Relaxed surfaces of Ba5Sn2Sc2O11F2 (I4/mmm)

Miller indices refer to the conventional cell with roughly a = 4.1 Å, c = 38.6 Å. A slab's termination, or an adsorbate's site, needn't be the most stable one. Unless it was free, the lattice is the bulk crystal's, which may come from another functional.

A (001) slab (5 Ba, 2 F, 11 O, 2 Sc and 2 Sn atoms), relaxed in r2SCAN:
22
Lattice="4.1453 0 0 0 4.1453 0 0 0 32.9013" pbc="T T F"
F 0 0 7.98
Ba 2.073 2.073 8.455
O 2.073 0 10.081
O 0 2.073 10.081
Sc 0 0 10.325
O 0 0 12.342
Ba 2.073 2.073 12.33
Sn 0 0 14.39
O 2.073 0 14.382
O 0 2.073 14.382
O 0 0 16.451
Ba 2.073 2.073 16.451
Sn 0 0 18.512
O 2.073 0 18.52
O 0 2.073 18.52
O 0 0 20.559
Ba 2.073 2.073 20.571
Sc 0 0 22.577
O 2.073 0 22.82
O 0 2.073 22.82
Ba 2.073 2.073 24.446
F 0 0 24.922

A (103) slab (30 Ba, 12 F, 66 O, 12 Sc and 12 Sn atoms), relaxed in r2SCAN:
132
Lattice="8.2906 0 0 -2.0727 20.2948 0 0 0 27.6379" pbc="T T F"
O 0 11.648 7.736
O 4.145 11.664 7.737
Sc 2.07 12.104 8.031
Sc 6.221 12.105 8.031
Ba 0 18.701 8.114
O 0.211 0.229 8.65
O 3.935 0.229 8.65
O 2.053 13.928 8.673
O 6.237 13.93 8.671
O 0 16.006 9.024
F 0.018 6.995 9.114
F 4.127 6.997 9.116
Ba 6.218 1.871 9.247
Ba 2.073 2.043 9.372
Ba -0.001 9.514 9.373
Ba 4.146 9.517 9.369
Sn 2.076 15.798 9.362
O 4.145 15.784 9.384
Sn 6.215 15.798 9.361
O 2.075 11.136 9.748
O 6.216 11.14 9.748
O -0.027 3.939 9.808
O 4.173 3.938 9.807
O 1.989 17.752 9.772
O 6.302 17.752 9.772
Ba 6.218 5.638 10.113
Ba 2.073 5.677 10.17
Sn 2.097 19.748 10.487
Sn 6.194 19.748 10.487
Ba 0 13.193 10.622
Ba 4.146 13.214 10.608
O 0 19.681 10.638
O 4.145 19.8 10.613
F 2.061 8.454 11.122
F 6.229 8.463 11.115
O -0.014 1.36 11.294
O 4.16 1.361 11.294
O 1.973 15.165 11.257
O 6.317 15.165 11.257
Sc -0.017 3.332 11.731
Sc 4.163 3.333 11.731
O 2.073 3.527 11.844
O 0 10.503 11.776
O 4.145 10.471 11.777
Ba 4.145 17.188 11.837
O 6.218 3.579 11.884
Sc 2.078 10.654 11.937
Sc 6.212 10.652 11.936
Ba 0 17.172 11.885
O 2.082 19.02 12.449
O 6.208 19.02 12.448
F 0.04 5.588 12.49
F 4.105 5.59 12.484
O 2.09 12.584 12.53
O 6.2 12.584 12.529
Ba 2.072 0.79 13.103
Ba 6.218 0.799 13.12
O 4.145 14.534 13.14
O 0 14.476 13.209
Sn 2.066 14.518 13.22
Sn 6.225 14.518 13.22
Ba 0 8.203 13.289
Ba 4.145 8.202 13.316
O 2.071 9.771 13.753
O 6.219 9.772 13.753
O 2.073 16.485 13.819
O 6.218 16.485 13.819
O -0.001 2.902 13.885
O 4.147 2.903 13.885
Ba 2.073 4.472 14.322
Ba 6.218 4.472 14.348
Sn 2.08 18.451 14.418
O 4.145 18.493 14.429
Sn 6.211 18.451 14.418
Ba 0 11.876 14.518
Ba 4.146 11.884 14.535
O 0 18.436 14.498
O 0.018 0.091 15.108
O 4.128 0.091 15.108
F 6.178 7.086 15.148
F 2.113 7.085 15.154
O 2.063 13.949 15.189
O 6.227 13.949 15.189
Sc 0.006 2.022 15.701
Sc 4.14 2.021 15.701
O 0 9.095 15.754
O 4.145 9.148 15.794
Ba 0 15.782 15.801
Ba 4.145 15.798 15.752
O 2.073 2.204 15.861
O 6.218 2.171 15.862
Sc 2.055 9.342 15.907
Sc 6.235 9.343 15.906
O 2.058 11.314 16.344
O 6.232 11.314 16.344
O 2.172 17.804 16.38
O 6.119 17.805 16.381
F -0.011 4.212 16.523
F 4.156 4.22 16.516
O 0 13.169 17.025
O 4.145 13.289 17
Ba 0 19.755 17.03
Ba 4.146 19.777 17.016
Sn 2.048 13.222 17.151
Sn 6.242 13.222 17.151
Ba 0 7.037 17.525
Ba 4.145 6.997 17.467
O 2.045 8.736 17.831
O 6.245 8.736 17.83
O 0.002 1.535 17.89
O 4.143 1.539 17.89
O 2.157 15.217 17.866
O 6.134 15.217 17.866
Ba 2.072 3.157 18.268
Ba 6.219 3.16 18.264
Ba 4.145 10.632 18.266
O 0 17.185 18.254
Sn 2.069 17.171 18.276
Sn 6.221 17.171 18.277
Ba 0 10.804 18.391
F 2.091 5.678 18.522
F 6.2 5.68 18.524
O 4.145 16.963 18.614
O 2.283 12.445 18.988
O 6.007 12.445 18.988
O 2.092 19.041 18.965
O 6.198 19.04 18.967
Ba 4.145 14.269 19.524
Sc -0.003 0.569 19.607
Sc 4.148 0.57 19.606
O 2.073 1.011 19.901
O 6.218 1.027 19.901

A (101) slab (15 Ba, 6 F, 33 O, 6 Sc and 6 Sn atoms), relaxed in r2SCAN with the first 25 atoms held:
66
Lattice="4.1453 0 0 -2.0727 19.4297 0 0 0 27.9321" pbc="T T F"
F 2.073 10.043 11.789
O 0 12.214 12.022
Sc 2.073 12.468 12.049
O 2.073 14.461 12.263
O 0 16.486 12.48
Sn 2.073 16.497 12.481
O 2.073 18.545 12.701
Sn 0 1.164 12.921
O 2.073 1.175 12.922
O 0 3.2 13.139
Sc 0 5.193 13.353
O 2.073 5.447 13.38
F 0 7.617 13.613
Ba 0 10.36 13.907
O 2.073 11.993 14.082
Ba 0 14.217 14.321
O 2.073 16.265 14.541
Ba 0 18.324 14.762
O 0 0.953 14.983
Ba 2.073 3.001 15.202
O 0 5.226 15.441
Ba 2.073 6.859 15.616
F 2.073 9.601 15.91
O 0 11.772 16.143
Sc 2.073 12.026 16.171
O 0 12.554 7.821
Sc 2.073 13.06 7.977
O 2.073 14.977 8.205
O 0 16.926 8.438
Sn 2.073 16.989 8.45
O 2.073 18.988 8.591
Sn 0 1.578 8.875
O 2.073 1.56 8.87
O 0 3.565 9.037
O 2.073 5.868 9.221
Sc 0 5.542 9.27
Ba 0 10.76 9.799
F 0 8.137 9.867
O 2.073 12.421 9.866
Ba 0 14.729 10.192
O 2.073 16.707 10.448
Ba 0 18.803 10.633
O 0 1.339 10.881
Ba 2.073 3.461 11.022
O 0 5.535 11.259
Ba 2.073 7.31 11.394
O 2.073 14.027 16.314
Sn 2.073 16.049 16.61
O 0 16.058 16.585
O 2.073 18.105 16.811
Sn 0 0.716 17.048
O 2.073 0.724 17.036
O 0 2.765 17.26
Sc 0 4.763 17.484
O 2.073 4.936 17.528
F 0 7.079 17.729
Ba 0 9.993 18.176
O 2.073 11.79 18.222
Ba 0 13.782 18.273
O 2.073 15.851 18.638
Ba 0 17.861 18.733
O 0 0.524 19.085
Ba 2.073 2.496 19.146
F 2.073 8.799 19.441
O 0 4.726 19.593
Ba 2.073 6.275 19.698

A (101) slab (30 Ba, 12 F, 66 O, 12 Sc and 12 Sn atoms), relaxed in r2SCAN:
132
Lattice="8.2906 0 0 -2.0727 19.4297 0 0 0 28.165" pbc="T T F"
Ba 2.074 0.064 8.054
O 0.19 2.017 8.184
O 3.957 2.015 8.184
Ba 6.218 3.637 8.438
Ba 2.073 3.897 8.553
O 0.021 6.124 8.588
O 4.126 6.124 8.587
Ba 6.218 7.596 8.732
Ba 2.074 7.674 8.838
O -0.008 12.653 9.2
O 4.153 12.661 9.193
F 2.072 10.256 9.403
Sc 2.071 12.979 9.351
Sc 6.219 13.013 9.351
F 6.217 10.094 9.473
O 0 17.095 9.469
O 2.056 14.958 9.557
O 6.234 14.974 9.558
Sn 2.077 16.921 9.85
O -1.98 18.945 9.841
O 1.981 18.94 9.844
Sn 6.212 16.932 9.853
O 4.144 16.96 9.882
Sn -0.022 1.599 10.15
Sn 4.168 1.597 10.149
O 6.218 1.691 10.246
O 2.073 1.601 10.282
O -0.024 3.662 10.476
O 4.171 3.66 10.475
Sc -0.013 5.657 10.629
Sc 4.16 5.656 10.629
O 2.073 5.846 10.663
O 6.218 5.932 10.651
F 0.067 7.994 10.907
F 4.079 7.996 10.907
Ba -0.006 10.766 11.033
Ba 4.151 10.77 11.03
O 2.077 12.583 11.281
O 6.213 12.577 11.276
Ba 0.003 14.619 11.564
Ba 4.141 14.636 11.551
O 1.969 16.734 11.843
O 6.321 16.74 11.845
Ba 4.144 18.799 12.002
Ba 0.001 18.798 12.053
O -0.004 1.322 12.209
O 4.151 1.322 12.209
Ba 2.073 3.448 12.481
Ba 6.218 3.459 12.487
O -0.01 5.68 12.744
O 4.156 5.681 12.744
Ba 2.073 7.306 12.917
Ba 6.218 7.313 12.928
F 2.063 10.076 13.129
F 6.227 10.076 13.13
O -0.001 12.236 13.338
O 4.145 12.213 13.351
Sc 2.075 12.462 13.405
Sc 6.215 12.464 13.405
O 2.087 14.465 13.669
O 6.203 14.466 13.666
O 4.145 16.504 13.834
O 0 16.47 13.918
Sn 2.065 16.496 13.893
Sn 6.226 16.497 13.893
O 2.073 18.545 14.082
O 6.218 18.545 14.082
O 6.218 1.191 14.247
Sn -0.008 1.164 14.272
O 2.073 1.157 14.331
Sn 4.153 1.165 14.272
O 0.015 3.195 14.499
O 4.131 3.196 14.496
Sc 0.003 5.197 14.76
Sc 4.143 5.199 14.76
O 2.073 5.448 14.814
O 6.219 5.425 14.827
F -0.009 7.585 15.035
F 4.155 7.585 15.036
Ba 0 10.347 15.237
Ba 4.145 10.355 15.248
O 2.062 11.98 15.421
O 6.228 11.98 15.421
Ba 0 14.202 15.678
Ba 4.145 14.213 15.684
O 2.067 16.339 15.956
O 6.222 16.338 15.956
Ba 4.144 18.292 16.112
Ba 0.002 18.292 16.163
O 4.249 0.927 16.322
O 8.187 0.921 16.32
Ba 2.077 3.025 16.614
Ba 6.215 3.042 16.601
O 0.005 5.084 16.889
O 4.141 5.078 16.884
Ba 2.067 6.891 17.135
Ba 6.224 6.895 17.132
F 2.139 9.665 17.258
F 6.151 9.667 17.258
O 0 11.729 17.514
O 4.145 11.815 17.502
Sc 2.058 12.005 17.536
Sc 6.231 12.004 17.536
O 2.047 14 17.69
O 6.242 13.999 17.689
O 0 15.97 17.919
O 4.145 16.06 17.883
Sn 2.05 16.064 18.016
Sn 6.24 16.062 18.015
Sn 0.006 0.729 18.312
O 2.074 0.701 18.283
Sn 4.141 0.739 18.315
O 6.126 18.146 18.324
O 2.165 18.151 18.321
O -0.016 2.687 18.607
O 4.162 2.703 18.608
O 6.218 0.566 18.696
F 0.001 7.567 18.692
Sc -0.001 4.648 18.814
Sc 4.147 4.682 18.814
F 4.145 7.405 18.762
O 2.065 5 18.972
O 6.226 5.008 18.965
Ba 4.144 9.987 19.327
Ba 0 10.065 19.433
O 2.092 11.537 19.578
O 6.197 11.537 19.577
Ba 4.145 13.764 19.611
Ba 0 14.024 19.727
O 2.261 15.646 19.981
O 6.028 15.644 19.981
Ba 4.144 17.596 20.111

A (100) slab (25 Ba, 10 F, 55 O, 10 Sc and 10 Sn atoms), relaxed in r2SCAN:
110
Lattice="4.1453 0 0 0 38.6376 0 0 0 24.0906" pbc="T T F"
O 2.073 6.393 7.835
O 2.073 32.244 7.835
O 0 0 7.896
O 0 4.014 7.913
Ba 0 11.439 7.893
O 2.073 13.011 7.862
O 2.073 17.261 7.925
O 2.073 21.377 7.925
O 2.073 25.627 7.862
Ba 0 27.199 7.893
O 0 34.624 7.913
Sn 0 2.013 7.979
O 2.073 2.033 7.978
Sc 0 5.964 7.951
Sc 0 32.674 7.951
Sn 0 36.625 7.979
O 2.073 36.604 7.978
Ba 0 15.236 8.077
Ba 0 19.319 8.051
Ba 0 23.402 8.077
F 0 9.001 8.473
F 0 29.637 8.473
Ba 2.073 4.091 9.945
O 0 6.234 9.916
Ba 2.073 8.02 9.892
O 0 13.013 9.942
O 0 25.624 9.942
Ba 2.073 30.618 9.892
O 0 32.404 9.916
Ba 2.073 34.547 9.945
Ba 2.073 0 9.96
O 0 2.034 9.998
F 2.073 10.919 10
Sc 2.073 13.176 9.962
O 2.073 15.201 9.968
O 0 17.257 9.985
Sn 2.073 17.254 9.969
O 2.073 19.319 9.997
O 0 21.381 9.985
Sn 2.073 21.384 9.969
O 2.073 23.436 9.968
Sc 2.073 25.461 9.962
F 2.073 27.719 10
O 0 36.604 9.998
O 0 0 12.045
Sn 0 2.048 12.045
O 2.073 2.077 12.045
O 0 4.096 12.045
Sc 0 6.084 12.045
O 2.073 6.374 12.045
F 0 8.549 12.045
Ba 0 11.259 12.045
O 2.073 12.983 12.045
Ba 0 15.148 12.045
O 2.073 17.236 12.045
Ba 0 19.319 12.045
O 2.073 21.402 12.045
Ba 0 23.489 12.045
O 2.073 25.655 12.045
Ba 0 27.378 12.045
F 0 30.089 12.045
O 2.073 32.264 12.045
Sc 0 32.553 12.045
O 0 34.541 12.045
Sn 0 36.59 12.045
O 2.073 36.56 12.045
Ba 2.073 0 14.131
O 0 2.034 14.092
Ba 2.073 4.091 14.146
F 2.073 10.919 14.091
O 0 13.013 14.148
Sc 2.073 13.176 14.129
O 2.073 15.201 14.123
O 0 17.257 14.106
Sn 2.073 17.254 14.121
O 2.073 19.319 14.094
O 0 21.381 14.106
Sn 2.073 21.384 14.121
O 2.073 23.436 14.123
Sc 2.073 25.461 14.129
O 0 25.624 14.148
F 2.073 27.719 14.091
Ba 2.073 34.547 14.146
O 0 36.604 14.092
O 0 6.234 14.175
Ba 2.073 8.02 14.198
Ba 2.073 30.618 14.198
O 0 32.404 14.175
F 0 9.001 15.618
F 0 29.637 15.618
Ba 0 15.236 16.014
Ba 0 19.319 16.04
Ba 0 23.402 16.014
Sn 0 2.013 16.111
O 2.073 2.033 16.112
Sc 0 5.964 16.139
Sc 0 32.674 16.139
Sn 0 36.625 16.111
O 2.073 36.604 16.112
O 0 0 16.195
O 0 4.014 16.177
Ba 0 11.439 16.198
O 2.073 13.011 16.229
O 2.073 17.261 16.166
O 2.073 21.377 16.166
O 2.073 25.627 16.229
Ba 0 27.199 16.198
O 0 34.624 16.177
O 2.073 6.393 16.255
O 2.073 32.244 16.255

A (102) slab (30 Ba, 12 F, 66 O, 12 Sc and 12 Sn atoms), relaxed in r2SCAN with the first 71 atoms held:
132
Lattice="4.1453 0 0 0 39.5171 0 0 0 30.9757" pbc="T T F"
O 2.073 11.793 12.298
O 2.073 31.552 12.298
Sc 0 31.802 12.351
Ba 2.073 2.734 12.474
O 2.073 22.47 12.469
Ba 0 13.981 12.767
O 0 33.762 12.772
O 0 4.922 12.943
Sc 2.073 24.43 12.889
O 0 24.68 12.943
O 2.073 15.994 13.199
Sn 0 35.764 13.201
O 2.073 35.753 13.199
Ba 2.073 6.527 13.288
F 2.073 26.814 13.401
Ba 0 18.019 13.634
O 0 37.778 13.634
F 2.073 9.224 13.866
Ba 2.073 29.511 13.98
Sn 0 0.275 14.066
O 2.073 0.285 14.068
O 2.073 20.044 14.068
O 0 11.358 14.324
O 0 31.117 14.324
Sc 2.073 11.608 14.378
O 0 2.277 14.495
Ba 0 22.058 14.5
O 2.073 13.568 14.798
Ba 2.073 33.305 14.794
Sc 0 4.237 14.916
O 2.073 4.487 14.97
O 2.073 24.245 14.97
O 0 15.56 15.226
Sn 2.073 15.57 15.228
O 0 35.318 15.226
Ba 0 25.851 15.314
F 0 6.621 15.428
O 2.073 17.584 15.66
Ba 2.073 37.343 15.66
F 0 28.548 15.893
Ba 0 9.318 16.006
O 0 19.609 16.095
Sn 2.073 19.598 16.092
O 0 39.368 16.095
O 2.073 10.923 16.351
O 2.073 30.682 16.351
Sc 0 30.932 16.404
Ba 2.073 1.864 16.527
O 2.073 21.6 16.522
Ba 0 13.111 16.82
O 0 32.892 16.825
Sc 2.073 23.561 16.942
O 0 4.052 16.996
O 0 23.811 16.996
Ba 2.073 5.658 17.341
O 2.073 15.125 17.252
Sn 0 34.894 17.255
O 2.073 34.883 17.252
F 2.073 25.945 17.454
Ba 0 17.15 17.687
O 0 36.908 17.687
F 2.073 8.354 17.919
Ba 2.073 28.641 18.033
O 2.073 19.174 18.121
Sn 0 38.922 18.119
O 2.073 38.933 18.121
O 0 10.489 18.377
Sc 2.073 10.739 18.431
O 0 30.247 18.377
O 0 1.407 18.548
Ba 0 21.188 18.553
Ba 0 11.322 8.011
O 2.073 12.799 8.171
Ba 0 14.952 8.901
O 2.073 16.872 9.168
F 2.073 10.364 9.633
Ba 0 18.913 9.73
F 2.073 27.982 9.949
O 2.073 20.863 10.021
Ba 2.073 30.512 9.992
O 0 12.376 10.215
O 0 32.069 10.264
Sc 2.073 12.486 10.351
Ba 0 22.917 10.606
O 2.073 14.453 10.751
O 2.073 24.9 10.876
Ba 2.073 34.228 10.915
Ba 0 26.671 11.104
O 0 16.46 11.183
Sn 2.073 16.461 11.177
O 0 36.165 11.19
O 2.073 18.458 11.632
F 0 29.501 11.84
Ba 2.073 38.221 11.762
O 0 0.693 12.042
F 0 7.67 11.958
Ba 0 10.118 11.992
Sn 2.073 20.479 12.025
O 0 20.476 12.06
O 2.073 12.735 18.831
Sc 0 3.357 18.943
Ba 2.073 32.385 18.906
O 2.073 3.515 19.09
O 2.073 23.398 19.11
Sn 2.073 14.698 19.218
O 0 14.757 19.227
O 0 34.49 19.257
Ba 0 25.06 19.36
F 0 27.686 19.62
F 0 5.433 19.687
O 2.073 16.719 19.676
Ba 2.073 36.413 19.721
Sn 2.073 18.691 20.07
O 0 18.776 20.099
O 0 38.481 20.122
O 2.073 29.81 20.379
Sc 0 30.067 20.364
O 2.073 20.692 20.5
Ba 2.073 0.894 20.582
O 0 32.047 20.79
Sc 2.073 22.566 20.93
O 0 23.066 21.129
O 0 3.05 21.187
Sn 0 34.004 21.218
O 2.073 34.018 21.236
Ba 2.073 4.678 21.341
O 0 35.984 21.716
Sn 0 37.958 22.077
O 2.073 38.009 22.084
O 0 0.39 22.595
Sc 0 2.274 22.999
O 2.073 2.805 23.203

A (102) slab (30 Ba, 12 F, 66 O, 12 Sc and 12 Sn atoms), relaxed in r2SCAN with the first 56 atoms held:
132
Lattice="4.1453 0 0 0 39.5171 0 0 0 29.5278" pbc="T T F"
O 2.073 18.454 12.186
Ba 2.073 38.213 12.186
F 0 29.417 12.418
Ba 0 10.187 12.532
O 0 0.72 12.62
O 0 20.479 12.62
Sn 2.073 20.468 12.618
O 2.073 11.793 12.876
O 2.073 31.552 12.876
Sc 0 31.802 12.93
O 2.073 22.47 13.047
Ba 2.073 2.734 13.052
Ba 0 13.981 13.346
O 0 33.762 13.35
O 0 4.922 13.522
Sc 2.073 24.43 13.468
O 0 24.68 13.522
O 2.073 15.994 13.778
Sn 0 35.764 13.78
O 2.073 35.753 13.778
Ba 2.073 6.527 13.866
F 2.073 26.814 13.98
Ba 0 18.019 14.212
O 0 37.778 14.212
F 2.073 9.224 14.445
Sn 0 0.275 14.644
O 2.073 0.285 14.647
O 2.073 20.044 14.647
Ba 2.073 29.511 14.558
O 0 11.358 14.903
O 0 31.117 14.903
Sc 2.073 11.608 14.956
O 0 2.277 15.074
Ba 0 22.058 15.079
O 2.073 13.568 15.377
Ba 2.073 33.305 15.372
Sc 0 4.237 15.495
O 2.073 4.487 15.548
O 2.073 24.245 15.548
O 0 15.56 15.804
Sn 2.073 15.57 15.807
O 0 35.318 15.804
Ba 0 25.851 15.893
F 0 6.621 16.006
O 2.073 17.584 16.239
Ba 2.073 37.343 16.239
F 0 28.548 16.471
Ba 0 9.318 16.585
O 0 19.609 16.673
Sn 2.073 19.598 16.671
O 0 39.368 16.673
O 2.073 10.923 16.929
O 2.073 30.682 16.929
Sc 0 30.932 16.983
Ba 2.073 1.864 17.105
O 2.073 21.6 17.1
Ba 2.073 39.342 8.335
F 0 8.656 8.476
Ba 0 11.229 8.513
O 0 1.549 8.575
O 2.073 32.251 8.697
O 2.073 12.698 8.797
Sc 0 32.708 8.944
Ba 2.073 3.726 9.183
O 0 5.555 9.375
O 0 34.582 9.432
O 2.073 36.835 9.405
Ba 0 14.944 9.479
Ba 2.073 7.438 9.625
O 2.073 16.811 9.736
Sn 0 36.567 9.741
O 0 38.66 10.008
Ba 0 18.939 10.31
F 2.073 10.12 10.416
F 2.073 27.809 10.435
O 2.073 1.143 10.597
Sn 0 1.196 10.607
O 2.073 20.831 10.602
Ba 2.073 30.286 10.593
O 0 12.259 10.825
O 0 31.965 10.761
Sc 2.073 12.473 10.896
O 0 3.169 11.06
Ba 0 22.91 11.191
O 2.073 14.422 11.325
Sc 0 5.193 11.404
O 2.073 5.366 11.431
O 2.073 24.861 11.449
Ba 2.073 34.117 11.403
Ba 0 26.606 11.676
O 0 36.245 11.726
F 0 7.443 11.839
O 0 16.427 11.754
Sn 2.073 16.451 11.754
O 0 32.917 17.227
Ba 0 13.077 17.468
Sc 2.073 23.562 17.515
O 0 4.098 17.645
O 0 23.734 17.598
O 2.073 34.872 17.657
O 2.073 15.154 17.805
Ba 2.073 5.743 17.923
Sn 0 34.932 17.903
F 2.073 25.755 18.063
O 0 36.997 18.147
F 2.073 8.356 18.15
Ba 0 17.105 18.279
Sn 0 38.912 18.632
O 2.073 19.139 18.664
O 2.073 39.033 18.658
Ba 2.073 28.806 18.836
O 0 10.484 18.925
Sc 2.073 10.755 18.919
O 0 1.412 19.025
O 0 30.439 18.979
Ba 0 21.123 19.148
O 2.073 12.725 19.345
Ba 2.073 32.609 19.345
Sc 0 3.266 19.477
O 2.073 3.773 19.671
O 2.073 23.263 19.714
O 0 34.105 19.711
O 0 14.689 19.785
Sn 2.073 14.689 19.772
Ba 0 24.942 19.933
F 0 27.442 19.932
O 2.073 16.663 20.264
Sn 2.073 18.644 20.624
O 0 18.681 20.632
O 2.073 20.593 21.114
Sc 2.073 22.479 21.54
O 0 22.953 21.758
